Relaxed structures from a DFT study of an O vacancy near the interface of amorphous ZrO2 on amorphous Al2O3

They can include metastable forms and reference structures, such as a clean host or a free molecule. Learned potentials proposed many of the starting structures, and made any amorphous part.

A periodic cell (Al52O157Zr40, charge +1, net moment 1 μB), relaxed in HSE06:
249
Lattice="11 0 0 0 11 0 0 0 23.5601" pbc="T T T"
Al 3.272 7.095 0.069
O 0.692 4.475 0.167
Zr 0.01 6.529 0.193
Zr 4.573 2.233 0.42
Zr 1.072 9.435 0.393
O 3.729 5.359 0.518
O 7.112 7.227 0.493
O 2.258 0.116 0.571
O 9.561 3.078 0.576
Zr 8.053 1.798 0.812
Zr 8.002 8.898 1.042
Zr 4.443 9.973 1.045
O 10.053 8.253 1.057
O 1.634 7.526 1.253
O 8.545 10.943 1.337
O 4.347 7.724 1.417
O 7.379 4.95 1.589
O 0.838 1.931 1.661
O 6.274 9.791 1.737
Zr 5.302 5.748 1.911
O 4.285 1.044 1.975
O 4.958 3.626 2.001
O 10.196 5.818 2.098
Zr 10.988 3.784 2.204
O 0.717 9.79 2.381
O 6.894 1.585 2.543
O 3.281 9.83 2.684
Zr 2.045 0.569 2.753
O 1.578 4.304 3.13
Zr 10.604 8.058 3.071
O 8.459 8.951 3.099
Zr 2.948 7.896 3.251
Zr 8.252 5.322 3.395
O 3.897 6.1 3.374
O 6.628 6.676 3.37
Zr 7.384 10.771 3.432
Zr 5.149 2.348 3.593
O 9.465 3.591 3.59
O 1.217 7.087 3.904
O 3.272 1.555 4.111
O 9.029 0.706 4.185
O 6.931 3.908 4.212
O 9.361 6.944 4.374
O 0.958 0.716 4.46
O 6.055 9.572 4.459
Zr 2.672 4.949 4.644
O 4.408 3.876 4.71
Zr 7.448 7.942 4.866
Zr 8.333 2.482 5.02
O 10.87 8.949 4.968
O 6.473 1.426 5.101
O 3.462 8.377 5.126
Zr 10.375 10.823 5.523
O 1.815 3.373 5.678
O 7.511 5.974 5.7
O 8.468 9.638 5.658
Zr 2.316 1.378 5.962
Zr 5.838 4.731 5.994
Zr 10.908 7.143 6.069
Zr 4.771 9.441 6.149
O 1.609 5.916 6.16
O 4.134 0.407 6.307
O 9.996 1.909 6.274
O 10.221 5.171 6.306
O 4.157 5.877 6.457
O 6.496 8.317 6.643
O 7.733 3.473 6.687
O 1.266 10.852 6.769
O 4.902 3.251 7.206
Zr 0.752 4.121 7.238
O 1.112 8.083 7.444
Zr 5.731 1.399 7.474
Zr 8.513 5.245 7.522
O 9.403 7.295 7.647
Zr 7.806 9.7 7.573
O 9.911 10.453 7.584
O 7.765 0.806 7.658
Zr 2.887 6.892 7.67
O 1.583 2.305 7.928
O 5.817 10.342 7.926
O 6.446 5.283 7.97
O 3.777 8.722 7.96
Zr 9.55 1.601 8.259
O 10.028 3.715 8.419
Zr 0.739 9.869 8.449
O 1.577 5.444 8.543
O 4.019 0.994 8.907
Zr 5.133 4.223 9.038
O 6.179 2.412 9.236
O 4.118 6.051 9.447
O 10.997 0.716 9.523
O 8.377 9.25 9.477
Zr 4.33 10.03 9.541
O 8.629 5.572 9.552
Zr 2.287 1.775 9.78
O 3.248 3.633 9.769
O 2.207 10.415 9.794
Zr 9.479 7.436 9.905
O 0.072 8.705 10.041
O 8.968 2.18 10.13
O 5.787 8.506 10.184
O 2.309 7.392 10.299
Zr 2.177 5.326 10.479
Zr 9.626 4.06 10.621
O 0.848 3.743 10.651
O 5.853 10.954 10.691
Zr 5.635 1.889 11.117
O 5.629 4.044 11.076
O 10.64 6.072 11.1
Zr 4.494 7.276 11.092
Zr 7.309 9.617 11.188
O 3.674 9.116 11.448
Zr 10.22 0.858 11.462
O 3.727 1.608 11.461
O 8.469 7.85 11.587
Zr 1.576 8.943 11.551
O 1.318 1.449 11.743
O 8.264 0.326 11.932
O 8.273 4.474 12.152
O 3.274 5.918 12.207
O 6.191 6.567 12.221
O 10.205 2.733 12.266
Al 6.55 4.836 12.289
O 10.991 10.122 12.301
Al 0.908 3.184 12.367
Al 2.757 1.226 12.919
O 6.505 2.099 12.935
Al 10.796 6.285 12.864
O 1.157 7.464 13.013
Al 7.585 7.353 13.112
O 0.704 4.793 13.224
O 7.015 9.106 13.168
O 2.139 10.487 13.439
Al 8.143 1.331 13.514
O 2.231 2.901 13.554
O 9.132 6.326 13.703
O 4.278 0.654 13.824
Al 2.759 6.601 13.796
O 9.843 0.75 13.872
O 6.645 4.619 14.056
Al 8.433 4.559 14.133
O 3.575 8.192 14.15
Al 0.342 10.681 14.067
Al 5.666 1.521 14.399
Al 3.614 10.031 14.446
O 8.668 2.826 14.458
O 7.058 0.451 14.721
O 4.42 5.851 14.673
Al 1.535 4.098 14.839
Al 6.877 9.674 14.845
O 6.804 7.362 14.92
O 0.874 1.204 15.087
Al 10.246 2.135 15.079
Al 4.92 7.527 15.183
Al 5.428 4.591 15.315
O 1.979 5.838 15.25
O 5.198 9.497 15.447
O 10.817 9.664 15.422
O 10.841 3.846 15.5
O 5.308 2.771 15.619
O 8.226 9.221 15.907
O 8.448 5.21 15.992
O 3.13 10.858 15.977
Al 8.213 7.348 16.102
Al 2.196 1.361 16.223
O 2.397 3.198 16.175
O 9.979 7.103 16.422
O 9.7 1.269 16.532
Al 10.248 5.203 16.608
Al 9.346 10.467 16.58
Al 0.056 8.482 16.707
O 4.282 7.322 16.843
Al 2.308 6.274 16.981
O 5.854 4.866 17.073
Al 4.348 10.337 17.213
Al 5.589 2.389 17.392
O 1.62 7.927 17.36
Al 7.624 4.741 17.528
O 0.741 5.493 17.524
O 5.407 0.696 17.615
O 7.331 2.887 17.696
O 7.333 7.139 17.664
Al 8.657 1.74 17.822
O 10.39 9.748 17.847
O 8.097 0.087 17.896
O 2.44 1.563 17.955
Al 2.495 3.397 17.964
Al 5.583 7.608 17.986
O 3.159 5.161 18.099
O 9.601 4.399 18.159
O 5.504 9.323 18.176
O 2.947 10.105 18.416
O 4.394 3.147 18.549
Al 4.869 4.968 18.629
Al 6.806 10.34 18.813
Al 2.114 8.676 18.888
O 1.138 3.495 19.183
Al 0.171 5.064 19.187
O 7.599 5.194 19.272
O 5.261 6.573 19.338
Al 2.605 0.551 19.442
O 9.404 2.08 19.429
Al 7.992 7.046 19.453
Al 10.694 10.399 19.473
O 7.622 8.925 19.625
O 9.716 6.88 19.696
O 0.832 0.732 19.819
Al 8.746 3.921 19.784
O 0.679 9.012 19.886
O 1.1 6.236 20.172
O 3.011 7.926 20.173
O 6.652 0.427 20.289
Al 0.22 2.396 20.26
O 5.26 4.428 20.427
Al 3.881 3.19 20.502
Al 10.999 7.559 20.633
O 9.436 10.802 20.611
Al 8.217 1.251 20.711
O 10.241 4.12 20.751
O 3.586 10.753 20.808
O 7.68 2.982 20.856
Al 2.678 6.284 21.008
Al 5.7 6.094 21.14
O 7.195 7.053 21.125
O 2.9 4.465 21.314
Al 7.168 8.789 21.327
Al 5.185 0.307 21.433
Al 3.867 8.904 21.392
O 4.919 2.212 21.559
O 5.552 9.41 21.601
Al 6.286 3.445 21.771
O 4.28 6.915 21.922
O 0.325 2.361 22.088
O 0.043 8.036 22.337
Al 9.446 10.66 22.381
O 8.44 1.093 22.469
O 6.433 5.058 22.489
Al 10.311 3.821 22.642
O 8.286 9.345 22.577
O 1.918 6.304 22.656
O 9.389 5.454 22.934
O 3.077 8.902 23.049
Al 2.444 4.504 23.096
O 0.003 10.927 23.097
O 5.043 0.344 23.217
O 2.698 2.721 23.386
O 6.5 2.684 23.426
Al 1.19 1.49 23.476
Al 7.719 5.669 23.528

A periodic cell (Al52O157Zr40), relaxed in HSE06:
249
Lattice="11 0 0 0 11 0 0 0 23.5601" pbc="T T T"
O 0.688 4.487 0.157
Zr 10.98 6.513 0.227
Zr 1.097 9.463 0.313
Zr 4.6 2.231 0.438
O 2.284 0.125 0.48
O 3.862 5.323 0.497
O 6.907 7.14 0.483
O 9.566 3.051 0.57
Zr 8.032 1.793 0.776
O 9.765 8.059 1.04
Zr 7.862 8.819 1.007
Zr 4.381 9.993 1.045
O 8.427 10.896 1.304
O 1.264 7.649 1.469
O 4.276 7.695 1.451
O 0.832 1.907 1.622
O 7.396 4.924 1.567
O 6.172 9.717 1.785
Zr 5.376 5.721 1.94
O 4.246 1.005 1.988
O 4.97 3.601 2.046
O 10.157 5.664 2.083
Zr 10.967 3.741 2.202
O 0.509 9.971 2.216
O 6.871 1.589 2.525
O 3.102 9.782 2.621
Zr 1.991 0.584 2.739
Zr 10.613 8.201 2.932
O 1.617 4.278 3.054
O 8.442 8.983 3.073
O 6.691 6.683 3.341
Zr 2.961 7.845 3.257
Zr 7.384 10.766 3.344
Zr 8.325 5.331 3.361
O 3.926 6.063 3.395
Zr 5.143 2.311 3.622
O 9.501 3.567 3.643
O 1.192 7.073 3.943
O 3.248 1.561 4.111
O 8.966 0.67 4.246
O 6.973 3.94 4.209
O 9.436 6.977 4.298
O 0.941 0.725 4.453
O 6.119 9.636 4.49
Zr 2.707 4.833 4.59
O 4.441 3.838 4.753
O 10.971 9.046 4.817
Zr 7.507 7.954 4.862
Zr 8.324 2.492 5.06
O 3.5 8.391 5.076
O 6.435 1.517 5.163
Zr 10.362 10.819 5.546
O 1.735 3.343 5.639
O 7.566 6.011 5.697
O 8.589 9.495 5.74
Zr 0.157 7.162 5.776
Zr 2.313 1.368 5.972
Zr 5.903 4.732 6.003
O 1.743 5.868 6.1
Zr 4.809 9.44 6.156
O 4.154 0.402 6.314
O 10.023 1.913 6.28
O 10.282 5.433 6.471
O 4.256 5.894 6.504
O 6.478 8.295 6.61
O 7.805 3.549 6.694
O 1.288 10.836 6.762
O 4.966 3.244 7.208
Zr 0.758 4.134 7.246
O 1.075 8.04 7.368
Zr 5.778 1.363 7.466
O 7.798 0.767 7.607
Zr 8.509 5.364 7.575
Zr 7.875 9.524 7.649
O 9.952 10.438 7.603
Zr 2.942 6.862 7.67
O 1.652 2.329 7.913
O 8.944 7.522 7.912
O 3.758 8.722 7.937
O 5.852 10.3 7.947
O 6.469 5.301 7.987
Zr 9.545 1.579 8.258
O 10.066 3.711 8.408
Zr 0.763 9.834 8.442
O 1.631 5.427 8.521
O 4.046 0.985 8.925
Zr 5.153 4.211 9.026
O 6.212 2.397 9.232
O 4.145 6.048 9.441
O 0.047 0.731 9.508
Zr 4.35 10.022 9.534
O 8.664 5.561 9.597
O 8.463 9.471 9.626
Zr 2.297 1.76 9.783
O 3.277 3.628 9.771
O 2.227 10.402 9.789
Zr 9.444 7.49 9.959
O 0.099 8.693 10.034
O 8.994 2.173 10.122
O 5.819 8.502 10.164
O 2.33 7.389 10.276
Zr 2.202 5.326 10.478
Zr 9.66 4.059 10.621
O 0.878 3.741 10.657
O 5.817 10.952 10.739
Zr 5.622 1.901 11.101
O 5.658 4.055 11.061
O 10.66 6.077 11.103
Zr 4.527 7.271 11.087
Zr 7.301 9.667 11.24
Zr 10.23 0.846 11.447
O 3.696 9.099 11.444
O 3.715 1.624 11.469
O 8.428 7.865 11.616
Zr 1.594 8.93 11.555
O 1.319 1.436 11.749
O 8.265 0.363 11.955
O 8.305 4.473 12.152
O 3.28 5.918 12.195
O 6.196 6.566 12.224
O 10.221 2.721 12.259
Al 6.583 4.834 12.279
O 10.996 10.11 12.296
Al 0.921 3.18 12.375
Al 2.754 1.223 12.928
O 6.512 2.114 12.907
Al 10.808 6.282 12.865
O 1.17 7.46 13.008
Al 7.573 7.359 13.143
O 0.708 4.788 13.237
O 7.019 9.115 13.208
O 2.145 10.474 13.442
Al 8.159 1.354 13.516
O 2.247 2.907 13.55
O 9.144 6.337 13.701
O 4.276 0.645 13.822
Al 2.777 6.588 13.803
O 9.847 0.748 13.876
O 6.67 4.634 14.045
Al 8.455 4.576 14.142
O 3.572 8.188 14.141
Al 0.343 10.678 14.063
Al 5.668 1.527 14.353
O 8.69 2.84 14.454
Al 3.622 10.023 14.46
O 4.428 5.851 14.639
O 7.059 0.475 14.716
Al 1.548 4.104 14.858
O 6.809 7.342 14.93
Al 6.875 9.705 14.867
O 0.886 1.209 15.053
Al 10.262 2.141 15.078
Al 4.92 7.529 15.172
Al 5.449 4.604 15.303
O 1.988 5.849 15.268
O 5.201 9.476 15.428
O 10.826 9.671 15.432
O 10.851 3.856 15.521
O 5.354 2.772 15.56
O 8.22 9.234 15.92
O 8.469 5.228 15.986
O 3.133 10.849 15.994
Al 8.218 7.356 16.105
Al 2.185 1.368 16.215
O 2.405 3.199 16.166
O 9.981 7.134 16.418
O 9.719 1.267 16.526
Al 10.256 5.229 16.618
Al 9.357 10.47 16.59
Al 0.075 8.494 16.726
O 4.247 7.3 16.82
O 5.883 4.949 17.026
Al 2.328 6.3 17.01
Al 5.644 2.33 17.304
Al 4.301 10.344 17.278
O 1.647 7.979 17.395
Al 7.62 4.771 17.523
O 5.484 0.631 17.607
O 7.355 2.899 17.64
O 0.718 5.587 17.55
O 7.341 7.133 17.665
Al 8.674 1.752 17.81
O 8.107 0.099 17.902
O 2.357 1.546 17.929
O 10.398 9.754 17.859
Al 2.55 3.352 17.983
Al 5.561 7.552 17.964
O 3.122 5.161 18.14
O 9.583 4.441 18.169
O 5.462 9.273 18.172
O 4.438 3.14 18.252
O 2.965 10.186 18.517
Al 4.837 4.87 18.593
Al 6.751 10.365 18.758
Al 2.113 8.75 18.929
O 1.086 3.528 19.135
Al 0.163 5.09 19.191
O 7.572 5.186 19.293
O 5.244 6.499 19.298
O 9.394 2.08 19.421
Al 7.985 7.062 19.441
Al 2.626 0.735 19.541
Al 10.689 10.42 19.482
O 7.587 8.943 19.588
O 9.701 6.916 19.715
O 0.801 0.748 19.839
Al 8.725 3.905 19.782
O 0.662 9.029 19.921
O 2.977 7.928 20.209
O 6.612 0.411 20.289
Al 0.244 2.419 20.252
O 1.048 6.221 20.284
O 5.136 4.316 20.388
O 9.4 10.772 20.609
Al 8.197 1.225 20.681
Al 3.642 3.049 20.668
Al 10.976 7.585 20.666
O 7.63 2.939 20.81
O 10.207 4.107 20.767
O 3.56 10.736 20.91
Al 5.714 6.019 21.031
Al 2.649 6.28 21.057
O 7.165 7.062 21.09
Al 7.131 8.795 21.278
O 2.829 4.494 21.422
Al 3.843 8.962 21.369
Al 5.176 0.302 21.472
O 5.534 9.399 21.621
O 4.876 2.193 21.691
Al 6.228 3.409 21.709
O 4.327 6.86 21.866
O 0.335 2.374 22.091
O 6.464 5.019 22.375
O 0.055 8.062 22.383
Al 9.402 10.627 22.378
O 8.417 1.077 22.451
Al 10.307 3.823 22.635
O 8.229 9.313 22.573
O 1.991 6.387 22.81
O 9.364 5.453 22.935
O 3.125 8.857 23.069
O 10.975 10.909 23.063
Al 2.457 4.529 23.178
O 5.125 0.33 23.272
Al 1.213 1.506 23.439
O 2.715 2.743 23.443
O 6.516 2.725 23.433
Al 7.677 5.641 23.483
Al 3.541 7.044 23.501

A periodic cell (Al52O157Zr40), relaxed in HSE06:
249
Lattice="11 0 0 0 11 0 0 0 23.5601" pbc="T T T"
Al 3.262 7.129 0.099
O 0.685 4.51 0.174
Zr 10.993 6.557 0.17
Zr 4.612 2.21 0.438
Zr 1.086 9.463 0.401
O 9.599 3.069 0.507
O 7.109 7.267 0.452
O 2.282 0.143 0.596
O 3.71 5.409 0.576
Zr 8.096 1.793 0.786
O 10.078 8.279 1.06
Zr 8.031 8.904 1.05
Zr 4.462 9.964 1.069
O 1.635 7.562 1.28
O 4.354 7.751 1.442
O 8.541 10.944 1.399
O 7.389 4.997 1.578
O 0.839 1.944 1.698
O 6.293 9.778 1.754
Zr 5.31 5.751 1.912
O 4.335 1.037 2.008
O 4.975 3.641 2.005
O 10.197 5.852 2.114
Zr 10.985 3.812 2.174
O 0.724 9.818 2.386
O 6.939 1.621 2.566
O 3.29 9.844 2.71
Zr 2.061 0.579 2.777
O 1.572 4.323 3.12
Zr 10.631 8.057 3.069
O 8.487 8.95 3.108
Zr 2.964 7.906 3.26
Zr 8.265 5.349 3.38
O 3.917 6.114 3.391
O 6.646 6.702 3.368
Zr 7.406 10.787 3.396
Zr 5.168 2.371 3.604
O 9.461 3.598 3.559
O 1.24 7.08 3.917
O 3.28 1.58 4.121
O 9.027 0.703 4.22
O 6.939 3.938 4.209
O 9.382 6.957 4.385
O 0.97 0.723 4.476
O 6.087 9.607 4.474
Zr 2.664 4.965 4.632
O 4.41 3.9 4.708
Zr 7.467 7.961 4.872
Zr 8.338 2.499 5.011
O 10.906 8.96 4.963
O 6.461 1.479 5.139
O 3.479 8.39 5.136
Zr 10.389 10.822 5.535
O 1.818 3.39 5.674
O 7.518 5.998 5.706
O 8.514 9.607 5.688
Zr 2.322 1.396 5.974
Zr 5.845 4.751 5.989
Zr 10.918 7.156 6.072
O 1.619 5.928 6.166
Zr 4.785 9.459 6.152
O 4.136 0.422 6.313
O 10.01 1.929 6.27
O 10.23 5.181 6.301
O 4.17 5.896 6.471
O 6.503 8.335 6.65
O 7.747 3.492 6.679
O 1.275 10.866 6.781
O 4.903 3.27 7.198
Zr 0.76 4.137 7.237
O 1.122 8.098 7.445
Zr 5.745 1.422 7.457
Zr 8.521 5.261 7.519
O 7.779 0.82 7.644
Zr 7.813 9.716 7.581
O 9.921 10.47 7.596
Zr 2.896 6.907 7.675
O 9.423 7.298 7.654
O 1.591 2.322 7.925
O 5.824 10.366 7.927
O 6.455 5.296 7.967
O 3.784 8.74 7.962
Zr 9.564 1.615 8.251
O 10.036 3.731 8.418
O 1.579 5.46 8.546
Zr 0.747 9.879 8.46
O 4.025 1.018 8.921
Zr 5.133 4.241 9.027
O 6.188 2.432 9.221
O 4.119 6.068 9.446
O 0.011 0.737 9.521
O 8.628 5.585 9.549
O 8.377 9.254 9.478
Zr 4.33 10.05 9.542
Zr 2.279 1.787 9.787
O 3.252 3.645 9.765
O 2.211 10.434 9.795
Zr 9.482 7.443 9.913
O 0.074 8.712 10.043
O 8.966 2.186 10.115
O 5.78 8.52 10.178
O 2.312 7.405 10.307
Zr 2.179 5.335 10.483
O 0.859 3.745 10.648
Zr 9.627 4.067 10.614
O 5.849 10.966 10.694
Zr 5.614 1.905 11.096
O 5.625 4.059 11.061
O 10.645 6.076 11.097
Zr 4.486 7.294 11.098
Zr 7.301 9.622 11.19
O 3.673 9.134 11.45
Zr 10.21 0.865 11.46
O 3.71 1.62 11.468
O 8.468 7.86 11.591
Zr 1.57 8.949 11.572
O 1.304 1.453 11.742
O 8.253 0.332 11.917
O 8.271 4.481 12.125
O 10.195 2.746 12.243
O 3.27 5.919 12.206
O 6.189 6.582 12.199
Al 6.553 4.851 12.266
O 10.97 10.119 12.289
Al 0.897 3.19 12.367
Al 2.739 1.228 12.922
O 6.48 2.099 12.911
Al 10.794 6.286 12.867
O 1.153 7.465 13.014
Al 7.576 7.358 13.119
O 0.695 4.792 13.224
O 6.994 9.109 13.161
O 2.115 10.481 13.406
Al 8.124 1.343 13.497
O 2.209 2.893 13.557
O 9.129 6.327 13.687
O 4.242 0.651 13.838
O 9.838 0.765 13.834
Al 2.772 6.588 13.815
O 6.648 4.656 14.028
Al 8.43 4.572 14.129
O 3.565 8.196 14.137
Al 0.323 10.68 14.062
Al 5.635 1.531 14.388
O 8.657 2.836 14.429
Al 3.579 10.021 14.432
O 7.042 0.464 14.693
O 4.404 5.889 14.661
Al 6.873 9.691 14.836
Al 1.52 4.073 14.854
O 6.796 7.347 14.909
O 0.844 1.187 15.101
Al 10.218 2.126 15.088
Al 4.922 7.555 15.188
Al 5.431 4.644 15.292
O 1.965 5.816 15.259
O 5.194 9.503 15.426
O 10.806 9.641 15.397
O 5.242 2.848 15.509
O 10.823 3.834 15.498
O 8.233 9.188 15.85
O 8.435 5.221 15.971
O 3.042 10.761 15.963
Al 8.209 7.319 16.101
Al 2.181 1.31 16.237
O 2.377 3.163 16.176
O 9.982 7.098 16.414
O 9.599 1.226 16.484
Al 10.228 5.188 16.626
Al 9.328 10.43 16.557
Al 0.06 8.477 16.701
O 4.333 7.396 16.851
O 5.852 4.915 17.045
Al 2.229 6.233 17.003
Al 4.37 10.278 17.149
O 5.277 0.741 17.344
Al 5.498 2.411 17.265
O 1.622 7.913 17.352
O 7.234 2.856 17.5
Al 7.625 4.667 17.503
O 0.697 5.484 17.561
Al 8.477 1.655 17.74
O 7.361 7.149 17.688
O 10.406 9.768 17.825
O 8.021 10.968 17.825
O 2.442 1.528 17.956
Al 2.539 3.376 17.96
Al 5.617 7.612 18.007
O 9.557 4.377 18.124
O 3.171 5.174 18.07
O 5.57 9.347 18.197
O 3.018 10.058 18.409
O 4.396 3.149 18.479
Al 4.875 4.941 18.628
Al 2.142 8.655 18.882
Al 6.923 10.198 18.921
O 1.177 3.536 19.171
Al 0.117 5.027 19.245
O 9.086 2.054 19.309
O 7.569 5.095 19.255
Al 2.74 0.51 19.438
O 5.287 6.554 19.354
Al 10.751 10.426 19.449
Al 7.995 6.929 19.47
O 9.723 6.832 19.679
O 7.675 8.816 19.727
Al 8.769 3.819 19.778
O 0.68 8.985 19.841
O 0.963 0.644 19.863
O 1.103 6.225 20.186
O 3.022 7.913 20.189
O 6.677 0.393 20.285
O 5.207 4.38 20.445
Al 1.185 2.327 20.457
Al 3.788 3.101 20.599
Al 10.995 7.551 20.603
O 9.471 10.808 20.567
Al 8.232 1.273 20.699
O 10.198 4.229 20.757
O 3.7 10.678 20.797
O 7.736 3.012 21.012
Al 2.659 6.289 21.037
Al 5.662 6.044 21.152
O 7.217 6.928 21.174
O 2.89 4.487 21.398
Al 7.212 8.66 21.423
Al 3.921 8.868 21.405
Al 5.256 0.261 21.462
O 4.95 2.176 21.61
O 5.621 9.347 21.669
Al 6.274 3.435 21.797
O 4.279 6.922 21.944
O 0.483 2.423 22.114
O 0.033 8.058 22.312
Al 9.498 10.634 22.316
O 8.441 1.021 22.473
Al 10.324 3.846 22.556
O 6.336 5.039 22.558
O 8.363 9.309 22.591
O 1.912 6.348 22.69
O 9.38 5.491 22.961
O 3.093 8.922 23.065
O 0.019 10.954 23.102
O 5.082 0.314 23.244
Al 2.449 4.537 23.162
Al 1.23 1.528 23.531
O 6.527 2.675 23.471
O 2.741 2.764 23.484
Al 7.692 5.695 23.489

A periodic cell (Al52O158Zr40), relaxed in r2SCAN:
250
Lattice="11 0 0 0 11 0 0 0 23.5601" pbc="T T T"
Al 3.294 7.134 0.086
O 0.709 4.499 0.153
Zr 0.031 6.547 0.179
Zr 4.633 2.231 0.395
Zr 1.12 9.462 0.354
O 9.601 3.091 0.518
O 7.082 7.247 0.525
O 2.34 0.137 0.587
O 3.74 5.406 0.557
Zr 8.13 1.773 0.806
O 8.823 10.883 0.999
O 10.093 8.264 1.061
Zr 8.038 8.932 1.056
Zr 4.509 9.981 1.066
O 1.682 7.544 1.289
O 4.4 7.778 1.42
O 7.436 4.974 1.581
O 0.86 1.925 1.658
O 6.375 9.901 1.794
Zr 5.361 5.784 1.868
O 4.371 1.053 1.986
O 5.012 3.646 1.99
O 10.204 5.833 2.124
Zr 0.021 3.785 2.154
O 0.778 9.801 2.392
O 7.018 1.527 2.579
O 3.358 9.855 2.737
Zr 2.1 0.582 2.761
O 1.628 4.316 3.078
Zr 10.631 8.078 3.059
O 8.505 8.996 3.116
Zr 2.959 7.916 3.256
Zr 8.311 5.323 3.369
O 3.935 6.134 3.369
O 6.657 6.685 3.378
Zr 5.211 2.363 3.553
O 9.509 3.586 3.573
Zr 7.358 10.738 3.629
O 1.218 7.075 3.937
O 9.102 0.725 4.149
O 3.328 1.571 4.115
O 6.948 3.879 4.193
O 9.372 6.959 4.384
O 1 0.739 4.47
O 5.986 9.472 4.477
Zr 2.687 4.968 4.616
O 4.423 3.878 4.686
Zr 7.452 7.896 4.886
Zr 8.374 2.483 4.994
O 10.86 8.966 4.984
O 6.527 1.341 5.104
O 3.398 8.344 5.19
Zr 10.411 10.846 5.51
O 8.378 9.742 5.602
O 1.826 3.376 5.65
O 7.52 5.942 5.699
Zr 2.366 1.391 5.977
Zr 5.837 4.708 5.982
Zr 10.916 7.133 6.045
O 1.606 5.897 6.16
Zr 4.751 9.399 6.186
O 4.171 0.379 6.292
O 10.028 1.945 6.274
O 10.194 5.165 6.285
O 4.164 5.87 6.456
O 7.704 3.434 6.69
O 6.514 8.272 6.681
O 1.315 10.851 6.779
O 4.863 3.22 7.187
Zr 0.739 4.11 7.212
O 1.095 8.069 7.449
Zr 5.753 1.387 7.471
Zr 8.495 5.233 7.533
O 9.351 7.332 7.624
Zr 7.816 9.676 7.581
O 9.926 10.437 7.558
O 7.781 0.792 7.677
Zr 2.875 6.879 7.678
O 1.566 2.31 7.919
O 5.828 10.324 7.946
O 6.429 5.269 7.974
O 3.752 8.719 7.995
Zr 9.554 1.604 8.261
O 10.001 3.727 8.42
Zr 0.75 9.86 8.45
O 1.538 5.44 8.547
O 3.992 0.996 8.878
Zr 5.09 4.208 9.03
O 6.175 2.411 9.238
O 4.094 6.055 9.429
O 10.997 0.722 9.525
O 8.405 9.294 9.502
O 8.603 5.588 9.562
Zr 4.314 10.044 9.562
Zr 2.247 1.771 9.788
O 3.211 3.637 9.779
O 2.195 10.426 9.825
Zr 9.471 7.45 9.908
O 0.065 8.71 10.049
O 8.936 2.171 10.128
O 5.794 8.5 10.172
O 2.288 7.406 10.303
Zr 2.115 5.336 10.505
O 0.818 3.704 10.64
Zr 9.604 4.055 10.624
O 5.835 10.961 10.694
Zr 5.629 1.898 11.139
O 5.595 4.056 11.074
O 10.662 6.067 11.09
Zr 4.487 7.269 11.088
Zr 7.292 9.622 11.198
Zr 10.183 0.846 11.476
O 3.708 1.591 11.457
O 3.683 9.121 11.464
O 8.464 7.847 11.598
Zr 1.564 8.952 11.583
O 1.29 1.433 11.762
O 8.209 0.355 11.944
O 8.249 4.466 12.142
O 3.259 5.907 12.207
O 6.182 6.572 12.211
O 10.177 2.731 12.277
Al 6.528 4.839 12.286
O 10.939 10.097 12.31
Al 0.886 3.171 12.371
Al 2.739 1.217 12.923
Al 10.786 6.283 12.868
O 6.467 2.121 12.964
O 1.145 7.459 13.026
Al 7.567 7.353 13.127
O 0.701 4.788 13.202
O 6.986 9.107 13.173
O 2.11 10.463 13.402
Al 8.11 1.345 13.534
O 2.227 2.897 13.545
O 9.122 6.319 13.686
O 4.244 0.641 13.836
Al 2.761 6.584 13.812
O 9.818 0.744 13.859
O 6.63 4.638 14.048
Al 8.415 4.563 14.145
O 3.559 8.186 14.134
Al 0.316 10.669 14.076
Al 5.617 1.528 14.433
Al 3.578 10.007 14.432
O 8.648 2.83 14.463
O 7.029 0.466 14.729
O 4.391 5.873 14.659
Al 1.535 4.077 14.846
Al 6.861 9.695 14.848
O 6.784 7.324 14.906
O 0.856 1.195 15.076
Al 10.225 2.123 15.092
Al 4.915 7.542 15.184
Al 5.408 4.626 15.306
O 1.957 5.821 15.255
O 5.185 9.489 15.432
O 10.816 9.645 15.429
O 10.833 3.835 15.482
O 5.216 2.837 15.559
O 8.23 9.18 15.839
O 8.429 5.213 15.963
O 3.034 10.762 15.956
Al 8.202 7.314 16.091
Al 2.178 1.315 16.236
O 2.384 3.174 16.174
O 9.975 7.083 16.4
O 9.635 1.219 16.498
Al 10.24 5.186 16.611
Al 9.324 10.419 16.564
Al 0.045 8.46 16.724
O 4.309 7.364 16.847
Al 2.257 6.248 16.999
O 5.843 4.891 17.061
Al 4.328 10.297 17.175
Al 5.489 2.416 17.327
O 5.263 0.745 17.377
O 1.618 7.915 17.357
O 7.237 2.847 17.531
Al 7.632 4.656 17.495
O 0.709 5.498 17.545
Al 8.505 1.659 17.743
O 7.342 7.158 17.666
O 8.007 10.982 17.803
O 2.453 1.529 17.944
O 10.33 9.699 17.859
Al 2.511 3.373 17.969
Al 5.601 7.625 17.998
O 9.566 4.359 18.098
O 3.179 5.165 18.075
O 5.535 9.352 18.191
O 2.969 10.063 18.404
O 4.388 3.151 18.589
Al 4.888 4.974 18.637
Al 2.116 8.656 18.894
Al 6.897 10.216 18.89
O 1.137 3.539 19.141
Al 0.126 5.049 19.226
O 7.597 5.117 19.231
O 9.14 2.04 19.311
O 5.29 6.584 19.358
Al 8.006 6.941 19.441
Al 2.648 0.494 19.458
Al 10.643 10.368 19.5
O 9.739 6.826 19.656
O 7.676 8.827 19.675
O 0.826 0.621 19.757
Al 8.789 3.826 19.756
O 0.664 8.975 19.865
O 6.668 0.413 20.242
O 1.114 6.223 20.186
O 3.034 7.909 20.172
Al 0.956 2.298 20.392
O 5.312 4.431 20.448
O 2.715 1.993 20.477
Al 3.948 3.203 20.581
Al 10.996 7.537 20.62
Al 8.245 1.26 20.687
O 10.219 4.228 20.738
O 9.427 10.787 20.682
O 3.718 10.627 20.771
O 7.768 3.035 20.979
Al 2.683 6.301 21.016
Al 5.699 6.078 21.17
O 7.255 6.941 21.161
Al 5.261 0.267 21.43
O 2.963 4.517 21.355
Al 7.243 8.681 21.381
Al 3.948 8.87 21.385
O 5.037 2.214 21.603
O 5.652 9.351 21.665
Al 6.356 3.457 21.836
O 4.311 6.947 21.945
O 0.427 2.421 22.104
O 0.074 8.044 22.327
O 8.364 1.097 22.446
Al 10.321 3.849 22.549
Al 9.415 10.692 22.528
O 6.36 5.069 22.59
O 8.371 9.245 22.578
O 1.946 6.34 22.676
O 9.399 5.501 22.947
O 3.105 8.921 23.049
O 0.1 10.965 23.031
Al 2.476 4.539 23.122
O 5.106 0.326 23.218
O 2.748 2.766 23.442
Al 1.256 1.508 23.476
O 6.568 2.717 23.507
Al 7.726 5.715 23.505
